Relaxed crystal structures

CaPdCl4 (P-421m), relaxed in r2SCAN+rVV10:
{"group": "P-42_1m", "cell": {"a": 6.379, "c": 7.518}, "sites": [["Pd", "2c", 0, 0.5, 0.138], ["Ca", "2c", 0, 0.5, 0.6497], ["Cl", "4e", 0.1854, 0.6854, 0.9231], ["Cl", "4e", 0.1875, 0.6875, 0.3645]]}

PdCl2 (P42/mnm), relaxed in r2SCAN+rVV10:
{"group": "P4_2/mnm", "cell": {"a": 6.59, "c": 3.393}, "sites": [["Pd", "2a", 0, 0, 0], ["Cl", "4f", 0.1711, 0.8289, 0.5]]}

SrPdCl4 (I4/mcm), relaxed in r2SCAN+rVV10:
{"group": "I4/mcm", "cell": {"a": 6.93, "c": 12.489}, "sites": [["Sr", "4a", 0, 0, 0.25], ["Pd", "4d", 0, 0.5, 0], ["Cl", "16l", 0.17, 0.67, 0.1289]]}

PdBrCl (I-4), relaxed in r2SCAN+rVV10:
{"group": "I-4", "cell": {"a": 6.702, "c": 12.67}, "sites": [["Pd", "8g", 0.7533, 0.005, 0.8779], ["Cl", "8g", 0.8325, 0.3002, 0.9648], ["Br", "8g", 0.6812, 0.6934, 0.7884]]}

PdClF (I41), relaxed in r2SCAN+rVV10:
{"group": "I4_1", "cell": {"a": 6.045, "c": 11.759}, "sites": [["Pd", "8b", 0.746, -0.0133, 0.875], ["Cl", "8b", 0.8008, 0.3032, 0.9704], ["F", "8b", 0.6902, 0.718, 0.7735]]}

CdPdCl4 (P-421m), relaxed in r2SCAN+rVV10:
{"group": "P-42_1m", "cell": {"a": 6.34, "c": 7.293}, "sites": [["Pd", "2c", 0, 0.5, 0.1367], ["Cd", "2c", 0, 0.5, 0.6437], ["Cl", "4e", 0.182, 0.682, 0.9111], ["Cl", "4e", 0.1844, 0.6844, 0.3708]]}

HgPdCl4 (P-421m), relaxed in r2SCAN+rVV10:
{"group": "P-42_1m", "cell": {"a": 6.507, "c": 7.344}, "sites": [["Pd", "2c", 0, 0.5, 0.138], ["Hg", "2c", 0, 0.5, 0.6453], ["Cl", "4e", 0.1774, 0.6774, 0.9158], ["Cl", "4e", 0.1767, 0.6767, 0.3673]]}

Ag2PdCl6 (P-31m), relaxed in r2SCAN+rVV10:
{"group": "P-31m", "cell": {"a": 6.227, "c": 5.771}, "sites": [["Pd", "1a", 0, 0, 0], ["Ag", "2d", "1/3", "2/3", 0.5], ["Cl", "6k", 0.3139, 0, 0.2325]]}
